Relaxed structures: I-42d SiO2(001) on P-4m2 CdZnTe2(100) [zincblende (110)]

6 cells of SiO2(001) on 5 of CdZnTe2(100), with [2-10] along [02-1]; the film is strained by +1.4% and −2.7% in the plane and +0.3% along its normal. The learned potential PET-MAD placed the film on the substrate, for up to three pairs of terminations. DFT then relaxed up to 6 Å on each side of the interface, with the rest of the substrate held and the rest of the film rigid, and the same atoms of each slab alone.

The strained slab of I-42d SiO2(001) alone (120 O and 60 Si atoms), relaxed in r2SCAN+rVV10:
180
Lattice="-8.861 6.3806 0 -4.4305 -12.7613 0 0 0 32" pbc="T T F"
O -10.676 -2.593 7.061
O -8.461 3.788 7.061
O -12.88 -6.314 7.847
O -10.666 0.067 7.846
Si -10.284 -1.597 8.139
Si -8.069 4.783 8.14
O -7.228 -8.732 8.361
O -5.011 -2.352 8.363
Si -4.634 -11.482 8.582
Si -2.42 -5.101 8.581
O -10.932 -7.952 8.693
Si -7.354 -7.265 8.709
O -8.716 -1.57 8.691
Si -5.137 -0.884 8.709
O -6.164 -11.259 8.867
O -6.099 -6.301 8.917
O -3.95 -4.879 8.866
O -3.883 0.08 8.916
O -8.72 -6.487 9.039
O -6.504 -0.107 9.04
O -3.672 -10.376 9.103
O -1.459 -3.996 9.103
O -11.173 -1.691 9.57
O -8.959 4.689 9.57
Si -9.986 -7.259 9.764
Si -5.212 -5.311 9.828
Si -7.771 -0.878 9.764
Si -2.996 1.069 9.828
Si -11.975 -2.912 10.188
Si -9.76 3.468 10.188
O -6.216 -4.254 10.493
O -4.001 2.127 10.493
O -10.912 -6.225 10.593
O -8.696 0.156 10.593
O -4.44 -8.738 10.944
O -9.207 -8.189 10.851
O -2.226 -2.358 10.944
O -6.992 -1.808 10.851
O -4.442 -6.07 11.027
O -2.227 0.311 11.027
O -11.047 -3.707 11.244
O -8.832 2.674 11.243
Si -8.812 -9.538 11.626
Si -6.596 -3.158 11.626
Si -11.011 -5.208 11.828
Si -8.796 1.173 11.827
Si -4.42 -7.428 11.886
Si -2.204 -1.047 11.886
O -7.893 -3.486 12.546
O -5.678 2.895 12.546
O -7.484 -9.435 12.564
O -12.395 -5.455 12.633
O -5.269 -3.054 12.564
O -10.18 0.926 12.633
O -3.051 -7.473 12.737
O -0.836 -1.092 12.737
O -5.741 -7.449 12.793
O -9.72 -5.373 12.776
O -3.526 -1.069 12.794
O -7.505 1.008 12.776
Si -6.592 -8.564 13.591
Si -8.807 -4.31 13.591
Si -4.377 -2.183 13.591
Si -11.023 -0.056 13.591
Si -6.592 2.071 13.591
Si -8.807 6.324 13.591
O -5.419 -12.004 14.511
O -5.553 -9.382 14.511
O -7.634 -7.75 14.511
O -3.204 -5.623 14.511
O -7.768 -5.128 14.511
O -9.849 -3.496 14.511
O -3.338 -3.001 14.511
O -5.419 -1.369 14.511
O -9.984 -0.874 14.511
O -5.553 1.253 14.511
O -7.634 2.884 14.511
O -7.768 5.506 14.511
Si -5.484 -10.692 15.445
Si -7.699 -6.438 15.445
Si -3.268 -4.311 15.445
Si -9.914 -2.184 15.445
Si -5.484 -0.057 15.445
Si -7.699 4.196 15.445
O -6.825 -10.745 16.344
O -4.138 -10.636 16.337
O -9.04 -6.491 16.344
O -6.353 -6.382 16.337
O -4.61 -4.364 16.344
O -1.923 -4.256 16.337
O -11.255 -2.237 16.344
O -8.568 -2.129 16.337
O -6.825 -0.11 16.344
O -4.138 -0.002 16.337
O -9.04 4.144 16.344
O -6.353 4.252 16.337
Si -9.915 -7.5 17.252
Si -5.484 -5.373 17.252
Si -12.13 -3.247 17.252
Si -7.7 -1.12 17.252
Si -3.269 1.007 17.252
Si -9.915 3.134 17.252
O -4.311 -8.813 18.172
O -8.876 -8.318 18.172
O -10.957 -6.686 18.172
O -4.446 -6.191 18.172
O -6.527 -4.56 18.172
O -11.091 -4.064 18.172
O -2.096 -2.433 18.172
O -6.661 -1.938 18.172
O -8.742 -0.306 18.172
O -2.23 0.189 18.172
O -4.311 1.821 18.172
O -8.876 2.316 18.172
Si -4.376 -7.502 19.106
Si -11.022 -5.375 19.106
Si -6.591 -3.248 19.106
Si -2.161 -1.121 19.106
Si -8.806 1.006 19.106
Si -4.376 3.133 19.106
O -7.465 -9.504 19.995
O -3.035 -7.377 19.995
O -9.68 -5.25 19.995
O -5.25 -3.124 19.995
O -0.819 -0.997 19.995
O -7.465 1.13 19.995
O -5.643 -7.6 20.084
O -12.289 -5.473 20.084
O -7.858 -3.346 20.084
O -3.428 -1.219 20.084
O -10.073 0.908 20.084
O -5.643 3.035 20.084
Si -4.545 -12.644 20.924
Si -6.76 -8.39 20.924
Si -2.329 -6.263 20.924
Si -8.975 -4.136 20.924
Si -4.545 -2.01 20.924
Si -6.76 2.244 20.924
O -5.6 -11.549 21.443
O -7.816 -7.296 21.443
O -3.385 -5.169 21.443
O -10.031 -3.042 21.443
O -5.6 -0.915 21.443
O -7.816 3.339 21.443
O -6.138 -9.125 22.223
O -8.353 -4.871 22.223
O -3.923 -2.744 22.223
O -10.569 -0.617 22.223
O -6.138 1.51 22.223
O -8.353 5.763 22.223
Si -5.99 -10.648 22.725
Si -8.205 -6.394 22.725
Si -3.774 -4.267 22.725
Si -10.42 -2.14 22.725
Si -5.99 -0.013 22.725
Si -8.205 4.24 22.725
O -9.596 -6.984 23.307
O -5.165 -4.857 23.307
O -11.811 -2.73 23.307
O -7.38 -0.604 23.307
O -2.95 1.523 23.307
O -9.596 3.65 23.307
O -4.869 -10.724 23.881
O -7.084 -6.47 23.881
O -2.654 -4.343 23.881
O -9.299 -2.216 23.881
O -4.869 -0.089 23.881
O -7.084 4.164 23.881
Si -9.987 -8.262 24.209
Si -5.557 -6.135 24.209
Si -12.203 -4.008 24.209
Si -7.772 -1.881 24.209
Si -3.342 0.246 24.209
Si -9.987 2.373 24.209
O -9.048 -9.098 25.046
O -4.617 -6.971 25.046
O -11.263 -4.844 25.046
O -6.832 -2.717 25.046
O -2.402 -0.59 25.046
O -9.048 1.536 25.046

The interface (25 Cd, 120 O, 60 Si, 50 Te and 25 Zn atoms), relaxed in r2SCAN+rVV10:
280
Lattice="-8.861 6.3806 0 -4.4305 -12.7613 0 0 0 53.76" pbc="T T F"
Te -4.432 -11.117 7.344
Te -8.863 -4.736 7.344
Te -4.432 -4.736 7.344
Te -8.863 1.645 7.344
Te -4.432 1.645 7.344
Zn -6.649 -9.983 8.133
Zn -11.079 -3.602 8.133
Zn -6.649 -3.602 8.133
Zn -2.219 -3.603 8.133
Zn -6.649 2.778 8.133
Cd -4.429 -12.674 9.688
Cd -8.86 -6.293 9.688
Cd -4.429 -6.293 9.688
Cd -8.86 0.088 9.688
Cd -4.429 0.088 9.688
Te -6.646 -8.044 9.858
Te -11.077 -1.663 9.858
Te -6.646 -1.663 9.858
Te -2.216 -1.663 9.858
Te -6.646 4.718 9.858
Te -4.431 -11.034 12.013
Zn -6.646 -9.571 12.013
Te -8.861 -4.653 12.013
Te -4.431 -4.653 12.013
Zn -11.076 -3.19 12.013
Zn -6.646 -3.19 12.013
Zn -2.215 -3.19 12.013
Te -8.861 1.727 12.013
Te -4.431 1.727 12.013
Zn -6.646 3.19 12.013
Te -6.646 -8.108 14.228
Cd -8.861 -6.381 14.228
Cd -4.431 -6.381 14.228
Te -11.076 -1.727 14.228
Te -6.646 -1.727 14.228
Te -2.215 -1.727 14.228
Cd -8.861 0 14.228
Cd -4.431 0 14.228
Cd 0 0 14.228
Te -6.646 4.653 14.228
Te -4.431 -11.034 16.443
Zn -6.646 -9.571 16.443
Te -8.861 -4.653 16.443
Te -4.431 -4.653 16.443
Zn -11.076 -3.19 16.443
Zn -6.646 -3.19 16.443
Zn -2.215 -3.19 16.443
Te -8.861 1.727 16.443
Te -4.431 1.727 16.443
Zn -6.646 3.19 16.443
Te -6.646 -8.108 18.659
Cd -8.861 -6.381 18.659
Cd -4.431 -6.381 18.659
Te -11.076 -1.727 18.659
Te -6.646 -1.727 18.659
Te -2.215 -1.727 18.659
Cd -8.861 0 18.659
Cd -4.431 0 18.659
Cd 0 0 18.659
Te -6.646 4.653 18.659
Te -4.431 -11.034 20.874
Zn -6.646 -9.571 20.874
Te -8.861 -4.653 20.874
Te -4.431 -4.653 20.874
Zn -11.076 -3.19 20.874
Zn -6.646 -3.19 20.874
Zn -2.215 -3.19 20.874
Te -8.861 1.727 20.874
Te -4.431 1.727 20.874
Zn -6.646 3.19 20.874
Cd -8.89 -0.084 22.971
Cd -4.359 -0.064 23.031
Te -6.633 4.714 23.047
Cd -4.453 -12.737 23.131
Te -6.67 -8.095 23.149
Cd -4.477 -6.338 23.122
Te -2.169 -1.796 23.144
Te -11.135 -1.718 23.058
Te -6.633 -1.715 23.054
Cd -8.849 -6.304 23.152
Zn -11.145 -3.258 25.207
Te -8.76 1.575 25.167
Te -4.469 1.64 25.222
Zn -6.647 3.193 25.199
Te -4.427 -4.573 25.322
Zn -6.575 -3.076 25.306
Te -4.513 -10.973 25.351
Zn -6.818 -9.553 25.391
Te -8.836 -4.537 25.378
Zn -2.036 -3.356 25.35
Te -11.483 -1.357 27.179
Cd -9.284 -6.482 27.352
Cd -12.588 -6.273 27.414
Te -1.838 -1.555 27.392
Cd -8.909 -0.179 27.366
Cd -4.197 0.025 27.501
Te -6.656 4.191 27.547
Cd -5.029 -6.175 27.558
Te -6.483 -1.662 27.587
Te -7.039 -8.197 27.69
O -10.838 -5.128 28.358
O -9.027 1.48 28.596
O -5.8 -4.79 28.936
O -3.363 1.399 28.868
Si -5.848 -3.332 29.491
Si -7.675 -10.002 29.606
Si -11.643 -1.709 29.655
Si -10.478 -4.575 29.802
Si -0.969 -1.629 29.774
O -10.728 -2.974 29.996
O -4.439 -2.749 30.042
Si -8.435 1.966 29.956
O -8.84 6.038 30.016
O -8.909 -4.915 30.138
O -6.799 1.757 30.064
O -4.33 -8.09 30.177
O -10.897 -0.413 30.242
O -8.914 3.518 30.212
O -6.316 -9.828 30.471
O -4.551 3.134 30.523
O -7.011 -3.12 30.617
O -2.291 -1.371 30.674
O -11.408 -5.169 30.978
Si -5.38 -8.765 31.243
Si -5.678 2.125 31.17
Si -7.925 -4.296 31.274
Si -3.471 -2.318 31.262
O -9.064 1.222 31.262
Si -12.402 -6.348 31.359
Si -10.035 -0.006 31.551
O -4.844 0.884 31.808
O -2.681 -3.57 31.888
O -11.487 -7.528 31.95
O -6.907 -5.333 31.957
O -9.084 -1.201 32.035
O -6.37 -7.796 32.064
O -4.428 -9.537 32.278
O -4.353 -1.592 32.394
O -6.53 2.744 32.394
O -4.578 -12.204 32.485
O -8.885 -3.748 32.453
O -2.253 -6.002 32.702
Si -6.721 -6.531 33.015
Si -4.606 -0.134 33.043
Si -6.821 4.143 33.114
Si -2.416 -4.471 33.195
Si -9.007 -2.32 33.176
Si -4.547 -10.793 33.274
O -8.063 -6.636 33.925
O -3.28 0.175 33.928
O -9.947 -8.392 34.026
O -5.438 -6.306 33.977
O -10.385 -2.238 34.015
O -5.928 -0.136 33.985
O -9.926 2.239 34.004
O -8.147 4.153 34.031
O -5.912 -10.662 34.121
O -3.718 -4.282 34.122
O -7.7 -2.12 34.094
O -12.081 -4.351 34.178
Si -9.028 -7.465 34.953
Si -4.597 -5.338 34.953
Si -11.243 -3.211 34.953
Si -6.813 -1.084 34.953
Si -2.382 1.043 34.953
Si -9.028 3.17 34.953
O -3.424 -8.778 35.873
O -7.989 -8.283 35.873
O -10.07 -6.651 35.873
O -3.558 -6.156 35.873
O -5.639 -4.524 35.873
O -10.204 -4.029 35.873
O -1.209 -2.397 35.873
O -5.774 -1.902 35.873
O -7.855 -0.27 35.873
O -1.343 0.225 35.873
O -3.424 1.857 35.873
O -7.989 2.352 35.873
Si -7.92 -9.593 36.807
Si -3.489 -7.466 36.807
Si -10.135 -5.339 36.807
Si -5.704 -3.212 36.807
Si -1.274 -1.085 36.807
Si -7.92 1.042 36.807
O -6.574 -9.537 37.699
O -4.83 -7.519 37.706
O -11.476 -5.392 37.706
O -8.789 -5.283 37.699
O -7.045 -3.265 37.706
O -4.359 -3.157 37.699
O -2.615 -1.138 37.706
O -11.004 -1.03 37.699
O -9.261 0.989 37.706
O -6.574 1.097 37.699
O -4.83 3.116 37.706
O -8.789 5.351 37.699
Si -5.705 -8.528 38.614
Si -12.351 -6.401 38.614
Si -7.92 -4.274 38.614
Si -3.49 -2.148 38.614
Si -10.136 -0.021 38.614
Si -5.705 2.106 38.614
O -4.532 -11.968 39.534
O -4.666 -9.346 39.534
O -6.747 -7.714 39.534
O -11.312 -7.219 39.534
O -2.317 -5.588 39.534
O -6.881 -5.092 39.534
O -8.962 -3.461 39.534
O -2.451 -2.965 39.534
O -4.532 -1.334 39.534
O -9.097 -0.839 39.534
O -4.666 1.288 39.534
O -6.747 2.92 39.534
Si -4.597 -10.656 40.468
Si -6.812 -6.402 40.468
Si -2.381 -4.276 40.468
Si -9.027 -2.149 40.468
Si -4.597 -0.022 40.468
Si -6.812 4.232 40.468
O -5.864 -10.755 41.446
O -9.901 -8.405 41.357
O -8.079 -6.501 41.446
O -5.471 -6.278 41.357
O -3.648 -4.374 41.446
O -12.116 -4.151 41.357
O -10.294 -2.247 41.446
O -7.686 -2.024 41.357
O -5.863 -0.12 41.446
O -3.255 0.102 41.357
O -9.901 2.229 41.357
O -8.079 4.134 41.446
Si -9.196 -7.291 42.286
Si -4.765 -5.164 42.286
Si -11.411 -3.037 42.286
Si -6.981 -0.91 42.286
Si -2.55 1.216 42.286
Si -9.196 3.343 42.286
O -3.606 -8.323 42.805
O -10.252 -6.197 42.805
O -5.821 -4.07 42.805
O -1.391 -1.943 42.805
O -8.036 0.184 42.805
O -3.606 2.311 42.805
O -8.574 -8.026 43.585
O -4.144 -5.899 43.585
O -10.789 -3.772 43.585
O -6.359 -1.645 43.585
O -1.928 0.482 43.585
O -8.574 2.609 43.585
Si -8.426 -9.549 44.087
Si -3.995 -7.422 44.087
Si -10.641 -5.295 44.087
Si -6.21 -3.168 44.087
Si -1.78 -1.041 44.087
Si -8.426 1.086 44.087
O -5.386 -8.012 44.669
O -12.031 -5.885 44.669
O -7.601 -3.758 44.669
O -3.171 -1.631 44.669
O -9.816 0.495 44.669
O -5.386 2.622 44.669
O -7.305 -9.625 45.243
O -2.874 -7.498 45.243
O -9.52 -5.371 45.243
O -5.09 -3.244 45.243
O -0.659 -1.117 45.243
O -7.305 1.01 45.243
Si -5.778 -9.29 45.571
Si -7.993 -5.036 45.571
Si -3.562 -2.909 45.571
Si -10.208 -0.782 45.571
Si -5.778 1.345 45.571
Si -7.993 5.599 45.571
O -4.838 -10.126 46.408
O -7.053 -5.872 46.408
O -2.623 -3.745 46.408
O -9.268 -1.618 46.408
O -4.838 0.509 46.408
O -7.053 4.762 46.408
